Relaxed structures from a DFT study of the reaction SbH3(g) → SbH2* + H* (dissociative adsorption) at two top atoms that surface each other across a trough (bare Si and bare Si) on otherwise H-covered Si(110)

They can include metastable forms and reference structures, such as a clean host or a free molecule. Learned potentials proposed many of the starting structures, and made any amorphous part.

A slab (H25SbSi60), relaxed in r2SCAN+rVV10 with the first 24 atoms held:
86
Lattice="11.5311 0 0 0 10.8716 0 0 0 27.5" pbc="T T F"
H 0 0.499 6
H 3.844 0.499 6
H 7.687 0.499 6
H 1.922 3.578 6
H 5.766 3.578 6
H 9.609 3.578 6
H 0 5.934 6
H 3.844 5.934 6
H 7.687 5.934 6
H 1.922 9.014 6
H 5.766 9.014 6
H 9.609 9.014 6
Si 0 1.359 7.217
Si 3.844 1.359 7.217
Si 7.687 1.359 7.217
Si 1.922 2.718 7.217
Si 5.766 2.718 7.217
Si 9.609 2.718 7.217
Si 0 6.795 7.217
Si 3.844 6.795 7.217
Si 7.687 6.795 7.217
Si 1.922 8.154 7.217
Si 5.766 8.154 7.217
Si 9.609 8.154 7.217
Si 0 -0.001 9.13
Si 3.844 -0.001 9.131
Si 1.922 4.077 9.13
Si 5.766 4.079 9.127
Si 9.609 4.078 9.13
Si 0.001 5.435 9.13
Si 3.844 5.436 9.129
Si 7.688 5.436 9.13
Si 1.922 9.513 9.13
Si 5.766 9.513 9.131
Si 9.61 9.514 9.129
Si 7.688 10.87 9.13
Si 0 1.359 11.048
Si 7.688 1.357 11.049
Si 1.922 2.717 11.048
Si 5.766 2.716 11.042
Si 9.61 2.717 11.049
Si 0.001 6.795 11.049
Si 3.844 6.796 11.047
Si 7.688 6.797 11.047
Si 1.922 8.155 11.05
Si 9.611 8.154 11.048
Si 3.844 1.358 11.051
Si 5.765 8.155 11.052
Si 0.001 0.001 12.969
Si 3.845 0.002 12.976
Si 1.922 4.076 12.967
Si 5.767 4.083 12.954
Si 9.61 4.076 12.968
Si 0.001 5.436 12.968
Si 3.842 5.436 12.965
Si 7.691 5.437 12.966
Si 1.923 9.514 12.971
Si 5.765 9.51 12.977
Si 9.611 9.51 12.968
Si 7.689 10.868 12.968
Si 5.772 2.702 14.849
Si 0.001 1.369 14.881
Si 3.843 1.374 14.888
Si 7.693 1.364 14.878
Si 1.92 2.716 14.883
Si 9.611 2.712 14.881
Si 0.001 6.802 14.88
Si 3.841 6.799 14.876
Si 7.689 6.798 14.88
Si 1.922 8.145 14.88
Si 5.765 8.138 14.887
Si 9.61 8.143 14.88
H 0 0.493 16.093
H 3.856 0.505 16.104
H 7.679 0.496 16.095
H 1.915 3.596 16.091
H 5.793 3.607 16.077
H 9.604 3.585 16.095
H 0.002 5.927 16.093
H 3.843 5.916 16.089
H 7.696 5.917 16.089
H 1.926 9.017 16.094
H 5.765 9.01 16.101
H 9.61 9.018 16.092
H 3.978 3.588 18.078
Sb 5.405 4.513 18.327

A slab (H25SbSi60, net moment 2 μB), relaxed in r2SCAN+rVV10 with the first 24 atoms held:
86
Lattice="11.5311 0 0 0 10.8716 0 0 0 27.5" pbc="T T F"
H 0 0.499 6
H 3.844 0.499 6
H 7.687 0.499 6
H 1.922 3.578 6
H 5.766 3.578 6
H 9.609 3.578 6
H 0 5.934 6
H 3.844 5.934 6
H 7.687 5.934 6
H 1.922 9.014 6
H 5.766 9.014 6
H 9.609 9.014 6
Si 0 1.359 7.217
Si 3.844 1.359 7.217
Si 7.687 1.359 7.217
Si 1.922 2.718 7.217
Si 5.766 2.718 7.217
Si 9.609 2.718 7.217
Si 0 6.795 7.217
Si 3.844 6.795 7.217
Si 7.687 6.795 7.217
Si 1.922 8.154 7.217
Si 5.766 8.154 7.217
Si 9.609 8.154 7.217
Si 0 -0.001 9.13
Si 3.844 -0.001 9.13
Si 7.688 -0.001 9.13
Si 1.922 4.077 9.13
Si 5.766 4.078 9.128
Si 9.609 4.078 9.13
Si 0 5.435 9.13
Si 3.844 5.435 9.129
Si 7.688 5.436 9.13
Si 1.922 9.513 9.13
Si 5.766 9.513 9.131
Si 9.61 9.513 9.13
Si 0 1.359 11.048
Si 7.687 1.357 11.049
Si 1.922 2.717 11.049
Si 5.766 2.716 11.044
Si 9.609 2.717 11.049
Si 0.001 6.795 11.049
Si 3.844 6.796 11.045
Si 7.688 6.796 11.048
Si 1.922 8.155 11.049
Si 9.61 8.154 11.048
Si 3.844 1.358 11.05
Si 5.765 8.155 11.05
Si 0 0.002 12.97
Si 3.845 0.002 12.974
Si 1.921 4.076 12.967
Si 5.766 4.078 12.961
Si 9.609 4.077 12.968
Si 0 5.436 12.968
Si 3.843 5.435 12.962
Si 7.688 5.436 12.966
Si 1.922 9.515 12.969
Si 5.765 9.509 12.975
Si 9.61 9.512 12.969
Si 7.687 10.869 12.969
Si 0.002 1.37 14.881
Si 3.845 1.373 14.884
Si 7.69 1.367 14.878
Si 1.923 2.715 14.882
Si 5.77 2.71 14.868
Si 9.61 2.711 14.88
Si -0.001 6.802 14.88
Si 3.838 6.801 14.87
Si 7.688 6.799 14.88
Si 1.919 8.146 14.878
Si 5.764 8.138 14.886
Si 9.608 8.144 14.88
H 0.001 0.496 16.093
H 3.849 0.501 16.099
H 7.684 0.496 16.093
H 1.921 3.592 16.092
H 5.781 3.598 16.08
H 9.606 3.585 16.093
H 0.001 5.929 16.093
H 3.831 5.919 16.082
H 7.693 5.919 16.09
H 1.925 9.018 16.093
H 5.761 9.012 16.099
H 9.607 9.017 16.093
H 3.949 3.988 18.245
Sb 5.317 4.974 18.574
